Relaxed structures: P63/m Nb3S4(10-10) on P-3m1 CaMg2N2(0001)

2 cells of Nb3S4(10-10) on 6 of CaMg2N2(0001), with [0001] along [11-20]; the film is strained by +4.1% and −4.5% in the plane and +0.0% along its normal. The learned potential PET-MAD placed the film on the substrate, for up to three pairs of terminations. DFT then relaxed up to 6 Å on each side of the interface, with the rest of the substrate held and the rest of the film rigid, and the same atoms of each slab alone.

The interface (18 Ca, 36 Mg, 36 N, 24 Nb and 32 S atoms), relaxed in r2SCAN+rVV10:
146
Lattice="3.5231 0 0 0 18.3068 0 0 0 46.08" pbc="T T F"
Mg 1.762 1.019 6.536
Mg 0 4.07 6.536
Mg 1.762 7.121 6.536
Mg 0 10.172 6.536
Mg 1.762 13.223 6.536
Mg 0 16.274 6.536
N 0.001 2.035 7.127
N 1.762 5.086 7.127
N 0.001 8.137 7.127
N 1.762 11.188 7.127
N 0.001 14.239 7.127
N 1.762 17.291 7.127
Ca 0.007 0.004 8.729
Ca 1.768 3.055 8.729
Ca 0.007 6.106 8.729
Ca 1.768 9.157 8.729
Ca 0.007 12.209 8.729
Ca 1.768 15.26 8.729
N 1.763 1.017 10.355
N 0.001 4.068 10.355
N 1.763 7.119 10.355
N 0.001 10.17 10.355
N 1.763 13.221 10.355
N 0.001 16.272 10.355
Mg 0.001 2.034 10.9
Mg 1.762 5.085 10.9
Mg 0.001 8.136 10.9
Mg 1.762 11.188 10.9
Mg 0.001 14.239 10.9
Mg 1.762 17.29 10.9
Mg 1.762 1.017 12.589
Mg 0 4.068 12.589
Mg 1.762 7.119 12.589
Mg 0 10.171 12.589
Mg 1.762 13.222 12.589
Mg 0 16.273 12.589
N 0 2.034 13.148
N 1.762 5.085 13.148
N 0 8.136 13.148
N 1.762 11.188 13.148
N 0 14.239 13.148
N 1.762 17.29 13.148
Ca 0 0 14.764
Ca 1.762 3.051 14.764
Ca 0 6.102 14.764
Ca 1.762 9.153 14.764
Ca 0 12.204 14.764
Ca 1.762 15.256 14.764
N 1.762 1.017 16.381
N 0 4.068 16.381
N 1.762 7.119 16.381
N 0 10.171 16.381
N 1.762 13.222 16.381
N 0 16.273 16.381
Mg 0 2.034 16.939
Mg 1.762 5.085 16.939
Mg 0 8.136 16.939
Mg 1.762 11.188 16.939
Mg 0 14.239 16.939
Mg 1.762 17.29 16.939
Mg 1.719 1.037 18.65
Mg 1.825 7.125 18.597
Mg 3.46 16.279 18.597
Mg 0.004 4.034 18.681
Mg 0.043 10.191 18.65
Mg 1.758 13.187 18.681
N 0.077 8.148 19.146
N 1.685 17.301 19.146
N 1.796 5.083 19.18
N 3.489 14.237 19.18
N 3.489 2.025 19.29
N 1.796 11.178 19.29
Ca 0.202 6.128 20.692
Ca 1.561 15.281 20.692
Ca 1.919 9.11 20.767
Ca 3.366 18.263 20.767
Ca 1.698 2.929 21.05
Ca 0.064 12.082 21.051
N 2.127 7.222 22.152
N 3.16 16.375 22.152
N 1.35 0.876 22.569
N 0.412 4.268 22.55
N 0.414 10.029 22.57
N 1.352 13.421 22.55
Mg 0.38 7.953 23.01
Mg 1.384 17.106 23.01
Mg 2.252 5.496 23.11
Mg 3.036 14.65 23.11
Mg 3.084 1.199 23.53
Mg 2.203 10.351 23.53
Nb 0.653 3.768 24.437
Nb 1.111 12.921 24.436
S 0.685 6.173 25.092
S 1.08 15.326 25.092
S 2.452 2.431 25.692
S 2.836 11.585 25.692
Nb 2.497 4.9 26.329
Nb 2.791 14.054 26.329
S 2.609 6.968 27.844
S 2.68 16.122 27.844
S 0.815 4.171 28.128
S 0.951 13.325 28.128
S 0.838 0.679 28.257
S 0.928 9.832 28.257
Nb 2.595 2.357 28.488
Nb 2.694 11.511 28.488
Nb 0.867 7.572 29.471
Nb 0.899 16.725 29.471
Nb 2.624 5.316 29.686
Nb 2.665 14.47 29.686
Nb 0.883 1.375 30.64
Nb 0.883 10.529 30.64
S 2.644 3.062 30.838
S 2.644 12.215 30.838
S 2.644 8.683 30.97
S 2.644 17.837 30.97
S 0.883 5.912 31.298
S 0.883 15.065 31.298
Nb 0.881 8.04 32.779
Nb 0.881 17.193 32.779
S 0.881 1.293 33.281
S 0.881 10.447 33.281
S 2.644 6.934 34.136
S 2.644 16.088 34.136
Nb 2.643 0.188 34.64
Nb 2.643 9.341 34.64
S 2.644 2.23 36.23
S 2.644 11.383 36.23
S 0.882 5.05 36.446
S 0.879 8.616 36.432
S 0.882 14.203 36.446
S 0.879 17.77 36.432
Nb 2.645 6.779 36.717
Nb 2.645 15.932 36.717
Nb 0.882 2.825 37.849
Nb 0.882 11.979 37.849
Nb 2.645 0.554 38.028
Nb 2.645 9.707 38.028
Nb 0.883 5.733 38.726
Nb 0.883 14.887 38.726
S 2.644 7.38 39.164
S 2.644 16.534 39.164
S 2.645 4.04 39.378
S 2.645 13.194 39.378
S 0.881 1.166 39.613
S 0.881 10.319 39.613

The strained slab of P63/m Nb3S4(10-10) alone (24 Nb and 32 S atoms), relaxed in r2SCAN+rVV10:
56
Lattice="3.5231 0 0 0 18.3068 0 0 0 28" pbc="T T F"
Nb 0.887 3.618 6.472
Nb 0.887 12.772 6.472
S 0.887 5.952 6.743
S 0.887 15.106 6.743
S 2.649 2.398 7.689
S 2.649 11.552 7.689
Nb 2.649 4.87 8.149
Nb 2.649 14.024 8.149
S 2.649 6.978 9.69
S 2.649 16.132 9.69
S 0.887 4.199 10.021
S 0.887 13.352 10.021
S 0.887 0.686 10.142
S 0.887 9.84 10.142
Nb 2.649 2.359 10.361
Nb 2.649 11.512 10.361
Nb 0.887 7.59 11.329
Nb 0.887 16.744 11.329
Nb 2.649 5.343 11.558
Nb 2.649 14.496 11.558
Nb 0.887 1.401 12.517
Nb 0.887 10.555 12.517
S 2.648 3.087 12.714
S 2.648 12.241 12.714
S 2.648 8.709 12.846
S 2.648 17.862 12.846
S 0.888 5.938 13.175
S 0.888 15.091 13.175
Nb 0.886 8.066 14.656
Nb 0.886 17.219 14.656
S 0.885 1.319 15.158
S 0.885 10.473 15.158
S 2.648 6.96 16.013
S 2.648 16.114 16.013
Nb 2.647 0.213 16.517
Nb 2.647 9.367 16.517
S 2.648 2.256 18.107
S 2.648 11.409 18.107
S 0.886 5.076 18.323
S 0.884 8.642 18.309
S 0.886 14.229 18.323
S 0.884 17.796 18.309
Nb 2.649 6.804 18.594
Nb 2.649 15.958 18.594
Nb 0.887 2.851 19.726
Nb 0.887 12.004 19.726
Nb 2.65 0.58 19.905
Nb 2.65 9.733 19.905
Nb 0.887 5.759 20.603
Nb 0.887 14.912 20.603
S 2.649 7.406 21.041
S 2.649 16.559 21.041
S 2.65 4.066 21.255
S 2.65 13.22 21.255
S 0.885 1.192 21.489
S 0.885 10.345 21.489

The interface (18 Ca, 36 Mg, 36 N, 24 Nb and 32 S atoms), relaxed in r2SCAN+rVV10:
146
Lattice="3.5231 0 0 0 18.3068 0 0 0 48" pbc="T T F"
Mg 1.762 1.019 7.142
Mg 0 4.07 7.142
Mg 1.762 7.121 7.142
Mg 0 10.172 7.142
Mg 1.762 13.223 7.142
Mg 0 16.274 7.142
N 0.001 2.035 7.733
N 1.762 5.086 7.733
N 0.001 8.137 7.733
N 1.762 11.188 7.733
N 0.001 14.239 7.733
N 1.762 17.291 7.733
Ca 0.007 0.004 9.335
Ca 1.768 3.055 9.335
Ca 0.007 6.106 9.335
Ca 1.768 9.157 9.335
Ca 0.007 12.209 9.335
Ca 1.768 15.26 9.335
N 1.763 1.017 10.961
N 0.001 4.068 10.961
N 1.763 7.119 10.961
N 0.001 10.17 10.961
N 1.763 13.221 10.961
N 0.001 16.272 10.961
Mg 0.001 2.034 11.506
Mg 1.762 5.085 11.506
Mg 0.001 8.136 11.506
Mg 1.762 11.188 11.506
Mg 0.001 14.239 11.506
Mg 1.762 17.29 11.506
Mg 1.762 1.017 13.195
Mg 0 4.068 13.195
Mg 1.762 7.119 13.195
Mg 0 10.171 13.195
Mg 1.762 13.222 13.195
Mg 0 16.273 13.195
N 0 2.034 13.753
N 1.762 5.085 13.753
N 0 8.136 13.753
N 1.762 11.188 13.753
N 0 14.239 13.753
N 1.762 17.29 13.753
Ca 0 0 15.37
Ca 1.762 3.051 15.37
Ca 0 6.102 15.37
Ca 1.762 9.153 15.37
Ca 0 12.204 15.37
Ca 1.762 15.256 15.37
N 1.762 1.017 16.986
N 0 4.068 16.986
N 1.762 7.119 16.986
N 0 10.171 16.986
N 1.762 13.222 16.986
N 0 16.273 16.986
Mg 0 2.034 17.545
Mg 1.762 5.085 17.545
Mg 0 8.136 17.545
Mg 1.762 11.188 17.545
Mg 0 14.239 17.545
Mg 1.762 17.29 17.545
Mg 1.761 1.031 19.231
Mg 0 4.058 19.23
Mg 1.762 7.101 19.224
Mg 3.522 16.302 19.232
Mg 0 10.136 19.254
Mg 1.762 13.241 19.311
N 0 2.031 19.759
N 1.762 5.081 19.762
N 0.001 8.133 19.759
N 1.761 17.281 19.764
N 1.762 11.207 19.891
N 0 14.239 19.898
Ca 3.522 0.132 21.419
Ca 1.762 3.07 21.44
Ca 0.002 6.068 21.393
Ca 1.763 9.029 21.435
Ca 1.759 15.472 21.384
Ca 0.001 11.982 21.459
N 1.761 1.106 22.876
N 1.764 7.089 22.89
N 0 10.085 22.947
N 3.52 16.395 22.893
N 0.003 4.107 22.971
Mg 1.765 5.125 23.602
Mg 1.759 17.483 23.64
Mg 0 2.089 23.677
Mg 0.002 7.973 23.692
Mg 1.762 10.547 24.006
Mg 3.516 14.723 23.967
N 1.753 13.457 24.1
S 1.749 8.641 25.905
Nb 1.751 13.218 25.939
S 3.511 11.421 26.041
S 1.748 17.766 26.143
S 3.509 2.286 26.31
S 3.507 5.712 26.39
S 3.512 14.91 26.517
Nb 1.745 4.044 26.84
Nb 3.51 8.073 27.578
Nb 1.749 10.318 27.722
Nb 3.51 17.156 27.763
Nb 1.748 1.159 27.897
S 1.749 12.643 28.756
Nb 3.509 5.11 28.854
Nb 3.511 14.333 28.98
S 1.748 6.956 29.149
S 1.748 3.405 29.164
S 1.749 16.093 29.236
S 3.51 9.761 29.38
S 3.51 0.591 29.521
Nb 3.51 7.622 30.971
Nb 3.51 16.776 30.971
S 3.51 5.215 31.472
S 3.51 14.369 31.472
S 1.749 8.727 32.328
S 1.749 17.881 32.328
Nb 1.748 6.321 32.832
Nb 1.748 15.474 32.832
S 1.752 4.189 34.307
S 1.752 13.343 34.307
S 3.511 6.967 34.635
S 3.511 16.121 34.635
S 3.511 1.341 34.776
S 3.511 10.495 34.776
Nb 1.75 8.812 34.976
Nb 1.75 17.965 34.976
Nb 3.513 3.585 35.93
Nb 3.513 12.738 35.93
Nb 1.752 5.808 36.169
Nb 1.752 14.961 36.169
Nb 3.513 0.579 37.121
Nb 3.513 9.732 37.121
S 1.75 8.05 37.328
S 1.75 17.203 37.328
S 1.749 2.427 37.469
S 1.749 11.58 37.469
S 3.512 5.195 37.797
S 3.512 14.349 37.797
Nb 3.513 3.077 39.305
Nb 3.513 12.231 39.305
S 3.513 0.615 39.756
S 3.513 9.769 39.756
S 1.75 4.138 40.732
S 1.75 13.292 40.732
Nb 1.751 1.82 40.973
Nb 1.751 10.973 40.973

The strained slab of P63/m Nb3S4(10-10) alone (24 Nb and 32 S atoms), relaxed in r2SCAN+rVV10:
56
Lattice="3.5231 0 0 0 18.3068 0 0 0 28" pbc="T T F"
S 1.75 8.6 6.577
S 1.75 17.753 6.577
S 3.512 2.304 6.778
S 3.512 11.458 6.778
S 3.512 5.682 6.969
S 3.512 14.836 6.969
Nb 1.75 4.029 7.376
Nb 1.75 13.182 7.376
Nb 3.512 7.979 8.158
Nb 3.511 17.132 8.158
Nb 1.75 1.146 8.321
Nb 1.75 10.299 8.321
Nb 3.511 5.064 9.406
Nb 3.511 14.218 9.406
S 1.75 3.358 9.688
S 1.75 6.897 9.699
S 1.75 12.511 9.688
S 1.75 16.05 9.699
S 3.511 0.539 9.931
S 3.511 9.692 9.931
Nb 3.511 7.615 11.488
Nb 3.511 16.768 11.488
S 3.511 5.208 11.99
S 3.511 14.361 11.99
S 1.75 8.72 12.845
S 1.75 17.873 12.845
Nb 1.749 6.313 13.349
Nb 1.749 15.467 13.349
S 1.753 4.182 14.824
S 1.753 13.335 14.824
S 3.512 6.96 15.152
S 3.512 16.113 15.152
S 3.512 1.334 15.293
S 3.512 10.487 15.293
Nb 1.752 8.804 15.493
Nb 1.752 17.958 15.493
Nb 3.515 3.577 16.448
Nb 3.515 12.731 16.448
Nb 1.753 5.8 16.686
Nb 1.753 14.954 16.686
Nb 3.514 0.571 17.638
Nb 3.514 9.725 17.638
S 1.751 8.042 17.845
S 1.751 17.195 17.845
S 1.75 2.419 17.986
S 1.75 11.573 17.986
S 3.513 5.188 18.314
S 3.513 14.341 18.314
Nb 3.514 3.07 19.822
Nb 3.514 12.223 19.822
S 3.514 0.608 20.273
S 3.514 9.761 20.273
S 1.751 4.131 21.249
S 1.751 13.284 21.249
Nb 1.753 1.812 21.49
Nb 1.753 10.966 21.49
